Relaxed point defects in Zr3Al3C5 (P63/mmc)

Each is one defect in a periodic cell, named by the atoms that it adds and removes. Nearby atoms may have rearranged, and its site needn't be the most stable one. Unless it was free, the lattice is the bulk crystal's, which may come from another functional.

One interstitial Ne atom (Al24C40NeZr24), relaxed in r2SCAN with the lattice free:
89
Lattice="-3.3576 -5.8162 0 -6.7152 0 0 0 -0.0001 -27.7262" pbc="T T T"
C -6.715 -3.869 -26.358
C -3.355 -3.869 -26.358
C -5.035 -0.959 -26.357
C -1.677 -0.96 -26.358
Zr -8.393 -4.838 -25.119
Zr -5.035 -4.834 -25.125
Zr -6.711 -1.931 -25.127
Zr -3.359 -1.931 -25.127
C -6.714 -5.806 -23.499
C -3.356 -5.806 -23.499
C -5.035 -2.899 -23.544
C -1.677 -2.9 -23.498
Al -6.706 -3.863 -22.869
Al -3.364 -3.863 -22.869
Al -5.035 -0.97 -22.87
Al -1.677 -0.961 -22.879
Al -5.035 -2.899 -21.001
Al -1.677 -2.873 -20.995
Al -3.334 -0.003 -20.996
Al -0.021 -0.003 -20.996
C -6.69 -3.855 -20.851
C -3.38 -3.855 -20.851
C -5.035 -0.987 -20.851
C -1.677 -0.96 -20.841
Ne -8.393 -4.837 -19.515
Al -6.63 -3.82 -18.762
Al -3.44 -3.82 -18.762
Al -5.035 -1.056 -18.762
Al -1.677 -0.959 -18.781
C -5.035 -2.898 -17.996
C -1.677 -2.87 -18.007
C -3.331 -0.005 -18.007
C -0.023 -0.005 -18.007
Zr -5.035 -4.859 -16.469
Zr -8.393 -4.838 -16.474
Zr -6.732 -1.919 -16.471
Zr -3.338 -1.919 -16.471
C -6.715 -3.869 -15.209
C -3.354 -3.869 -15.209
C -5.035 -0.958 -15.209
C -1.677 -0.96 -15.194
Zr -6.715 -5.808 -13.818
Zr -3.355 -5.808 -13.818
Zr -5.035 -2.897 -13.831
Zr -1.677 -2.899 -13.824
C -8.393 -4.84 -12.437
C -5.035 -4.84 -12.438
C -6.713 -1.927 -12.435
C -3.356 -1.927 -12.435
Zr -6.713 -3.862 -11.195
Zr -3.357 -3.862 -11.195
Zr -5.035 -0.966 -11.171
Zr -1.677 -0.965 -11.17
C -5.035 -2.896 -9.657
C -1.677 -2.896 -9.657
C -6.714 -5.811 -9.562
C -3.356 -5.811 -9.562
Al -8.393 -4.8 -8.932
Al -5.035 -4.8 -8.931
Al -6.714 -1.969 -8.914
Al -3.356 -1.969 -8.914
Al -6.714 -5.81 -7.048
Al -3.356 -5.81 -7.048
C -8.393 -4.84 -6.924
C -5.035 -4.84 -6.924
C -6.714 -1.932 -6.916
C -3.356 -1.932 -6.916
Al -5.035 -2.902 -6.79
Al -1.677 -2.902 -6.79
Al -8.393 -4.877 -4.925
Al -5.035 -4.877 -4.925
Al -6.714 -1.892 -4.908
Al -3.356 -1.892 -4.908
C -5.035 -2.903 -4.279
C -1.677 -2.903 -4.28
C -6.714 -5.804 -4.183
C -3.356 -5.804 -4.183
Zr -6.714 -3.874 -2.666
Zr -3.356 -3.874 -2.666
Zr -5.035 -0.954 -2.644
Zr -1.677 -0.954 -2.643
C -8.393 -4.835 -1.409
C -5.035 -4.835 -1.409
C -6.714 -1.932 -1.405
C -3.356 -1.932 -1.405
Zr -6.714 -5.805 -0.019
Zr -3.356 -5.805 -0.019
Zr -5.035 -2.901 -0.027
Zr -1.677 -2.901 -0.025
